Relaxed surfaces of As3Cd4K3Se4La2 (P-3m1)

Miller indices refer to the conventional cell with roughly a = 4.5 Å, c = 27.2 Å. A slab's termination, or an adsorbate's site, needn't be the most stable one. Unless it was free, the lattice is the bulk crystal's, which may come from another functional.

A (01-14) slab (12 As, 16 Cd, 12 K, 8 La and 16 Se atoms), relaxed in r2SCAN with the first 26 atoms held:
64
Lattice="4.4698 0 0 0 31.3406 0 0 0 28.9454" pbc="T T F"
Se 0 10.982 12.088
Cd 0 0.261 12.244
La 2.235 13.02 12.414
Se 0 15.058 12.74
As 2.235 1.912 12.79
K 2.235 17.583 12.79
Se 0 20.107 12.84
La 2.235 22.145 13.166
Cd 0 3.564 13.336
Se 0 24.183 13.491
K 2.235 26.705 13.542
As 0 29.286 13.56
Cd 2.235 30.43 14.394
Cd 0 6.648 14.551
As 2.235 7.792 15.385
K 0 10.373 15.403
Se 2.235 12.895 15.454
Cd 2.235 2.173 15.61
La 0 14.933 15.78
Se 2.235 16.971 16.106
As 0 3.825 16.155
K 0 19.495 16.155
Se 2.235 22.02 16.205
La 0 24.058 16.531
Cd 2.235 5.476 16.701
Se 2.235 26.096 16.857
Cd 0 2.632 8.306
As 2.235 3.975 8.443
K 0 6.66 8.487
Se 2.235 9.16 8.729
La 0 11.054 9.183
As 0 0.113 9.404
Se 2.235 13.124 9.382
K 0 15.709 9.375
Cd 2.235 29.843 9.397
Se 2.235 18.25 9.504
La 0 20.138 9.933
K 0 24.734 9.96
As 2.235 27.341 9.979
Cd 2.235 1.755 10.126
Se 2.235 22.212 10.125
Cd 2.235 4.802 11.021
Cd 0 28.164 11.133
As 0 5.845 11.969
K 2.235 8.429 12.01
K 0 28.649 16.936
As 2.235 31.233 16.976
Cd 2.235 8.914 17.812
Cd 0 0.935 17.924
Cd 0 3.983 18.819
Se 0 14.866 18.821
As 0 9.737 18.967
K 2.235 12.344 18.985
La 2.235 16.94 19.012
Se 0 18.828 19.442
As 2.235 5.625 19.541
Cd 0 7.235 19.548
K 2.235 21.369 19.57
Se 0 23.954 19.563
La 2.235 26.024 19.762
Se 0 27.918 20.216
As 0 1.763 20.503
K 2.235 30.418 20.459
Cd 2.235 3.106 20.639

A (01-15) slab (12 As, 16 Cd, 12 K, 8 La and 16 Se atoms), relaxed in r2SCAN with the first 19 atoms held:
64
Lattice="4.4698 0 0 -2.2349 33.4229 0 0 0 28.8686" pbc="T T F"
Cd 0 0.544 12.48
As 2.235 2.242 12.856
Cd 0 3.94 13.233
As 2.235 31.795 14.022
Cd 0 7.131 14.132
Se 2.235 22.59 14.23
La 0 24.651 14.349
K 0 29.226 14.264
Se 2.235 13.436 14.401
K 0 20.074 14.434
La 0 15.497 14.52
Se 2.235 26.712 14.468
K 0 10.922 14.604
Se 2.235 17.557 14.639
Cd 0 33.017 14.737
As 2.235 8.353 14.846
Cd 2.235 2.785 15.636
As 0 4.483 16.012
Cd 2.235 6.181 16.389
As 2.235 3.836 8.328
Cd 0 2.542 8.359
As 0 0.078 9.719
Cd 0 31.93 9.882
Cd 2.235 1.846 10.204
Cd 2.235 5.077 10.663
As 0 29.468 10.691
K 2.235 26.953 10.855
Se 0 20.388 11.122
K 2.235 17.891 11.179
Se 0 11.339 11.264
La 2.235 22.331 11.333
Se 0 24.387 11.329
K 2.235 8.711 11.383
La 2.235 13.22 11.49
Se 0 15.34 11.549
As 0 6.093 11.673
Cd 2.235 30.437 11.717
Cd 2.235 9.635 17.17
As 2.235 0.66 17.25
Se 0 24.778 17.402
K 2.235 31.521 17.382
La 2.235 26.853 17.495
Se 0 15.638 17.646
La 2.235 17.702 17.632
K 2.235 22.36 17.557
Se 0 28.914 17.563
K 2.235 13.044 17.723
Se 0 19.77 17.74
Cd 0 1.803 18.064
As 0 10.654 18.247
Cd 0 4.894 18.627
Cd 0 8.207 19.091
As 2.235 6.646 19.222
Se 2.235 27.079 20.522
La 0 29.188 20.458
As 0 2.909 20.565
Cd 2.235 4.259 20.575
La 0 20.088 20.626
K 2.235 0.23 20.716
Se 2.235 17.94 20.731
Se 2.235 31.092 20.747
K 0 24.595 20.778
K 0 15.685 20.864
Se 2.235 21.949 20.91

A (0001) slab (6 As, 8 Cd, 6 K, 4 La and 8 Se atoms), relaxed in r2SCAN with the first 22 atoms held:
32
Lattice="4.4698 0 0 0 7.7419 0 0 0 42.8886" pbc="T T F"
Se 2.235 1.29 13.21
Se 0 5.161 13.21
K 0 0 15.38
K 2.235 3.871 15.38
Se 0 2.581 17.55
Se 2.235 6.452 17.55
La 2.235 1.29 19.161
La 0 5.161 19.161
Se 0 0 20.772
Se 2.235 3.871 20.772
K 0 2.581 22.94
K 2.235 6.452 22.94
As 2.235 1.29 25.174
As 0 5.161 25.174
Cd 0 0 25.757
Cd 2.235 3.871 25.757
Cd 2.235 1.29 27.838
Cd 0 5.161 27.838
As 0 0 29.004
As 2.235 3.871 29.004
Cd 0 2.581 30.17
Cd 2.235 6.452 30.17
K 2.235 1.326 8.198
Se 0 0.015 9.955
Se 2.235 3.859 10.017
La 0 2.604 11.625
La 2.235 6.421 11.571
Cd 2.235 3.837 32.154
Cd 0 0.057 32.373
As 0 2.602 32.836
As 2.235 6.453 32.842
K 0 5.136 34.683

A (01-13) slab (18 As, 24 Cd, 18 K, 12 La and 24 Se atoms), relaxed in r2SCAN:
96
Lattice="8.9396 0 0 -2.2349 29.62 0 0 0 26.3231" pbc="T T F"
K -0.001 12.932 7.843
Se 2.185 15.206 8.232
Se 6.754 15.214 8.215
Cd 2.236 1.2 8.758
Cd 6.704 1.2 8.758
La 4.468 16.905 8.877
La 0 17.019 8.91
As 0 2.497 9.077
As 4.47 2.499 9.076
Se 2.266 19.036 9.273
Se 6.673 19.028 9.321
K 4.473 21.531 9.347
K 2.23 5.121 9.437
K 6.709 5.121 9.435
K -0.004 21.529 9.355
Cd 2.235 26.601 9.399
Cd 6.705 26.603 9.397
As 0.001 28.19 9.534
As 4.469 28.189 9.533
As 2.234 24.072 9.786
As 6.705 24.075 9.784
Se -0.002 7.585 9.948
Se 4.47 7.561 9.962
Cd 0 0.109 10.487
Cd 4.47 0.113 10.487
La 2.249 9.362 10.702
La 6.688 9.362 10.708
Se 0.001 11.443 10.947
Cd -0.001 24.776 11.019
Cd 4.47 24.775 11.018
Se 4.468 11.384 11.079
K 2.281 13.973 11.3
K 6.655 13.97 11.291
Cd 4.47 3.033 11.749
Cd 0 3.027 11.752
Se 0.001 16.57 11.82
Se 4.47 16.556 11.805
La 2.24 18.595 12.241
La 6.7 18.564 12.268
Cd 0.001 28.012 12.346
Cd 4.469 28.012 12.345
Se -0.015 20.611 12.72
Se 4.485 20.614 12.729
As 2.235 3.978 12.758
As 6.705 3.977 12.757
K 0 6.529 13.128
K 4.47 6.529 13.139
As 0 0 13.162
As 4.47 0 13.162
K 2.235 23.091 13.184
K 6.705 23.091 13.195
Se 2.22 9.006 13.594
Se 6.719 9.009 13.603
As 0 25.643 13.566
As 4.47 25.642 13.565
Cd 2.236 1.608 13.978
Cd 6.704 1.608 13.977
La 4.465 11.025 14.082
La 0.004 11.057 14.055
Se 6.703 13.05 14.503
Se 2.235 13.064 14.518
Cd 2.235 26.587 14.574
Cd 6.704 26.593 14.572
K 0.049 15.65 15.032
K 4.423 15.647 15.023
Se 2.237 18.236 15.244
Cd 2.234 4.845 15.305
Cd 6.706 4.844 15.304
Se 6.704 18.177 15.376
La 0.016 20.258 15.615
La 4.455 20.258 15.621
Cd 2.235 29.507 15.836
Cd 6.704 29.511 15.836
Se 6.706 22.035 16.375
Se 2.234 22.059 16.361
As 0 5.545 16.539
As 4.471 5.548 16.537
As 2.236 1.431 16.79
As 6.704 1.43 16.79
Cd 0 3.017 16.927
Cd 4.47 3.019 16.925
K -0.004 24.499 16.888
K 4.474 24.499 16.886
K 2.232 8.089 16.976
K 6.709 8.091 16.968
Se 0.031 10.592 17.002
Se 4.438 10.584 17.05
As 2.234 27.121 17.247
As 6.704 27.123 17.246
La 6.705 12.601 17.413
La 2.237 12.715 17.446
Cd 0 28.42 17.565
Cd 4.469 28.42 17.565
Se -0.049 14.406 18.108
Se 4.519 14.414 18.091
K 6.706 16.688 18.48
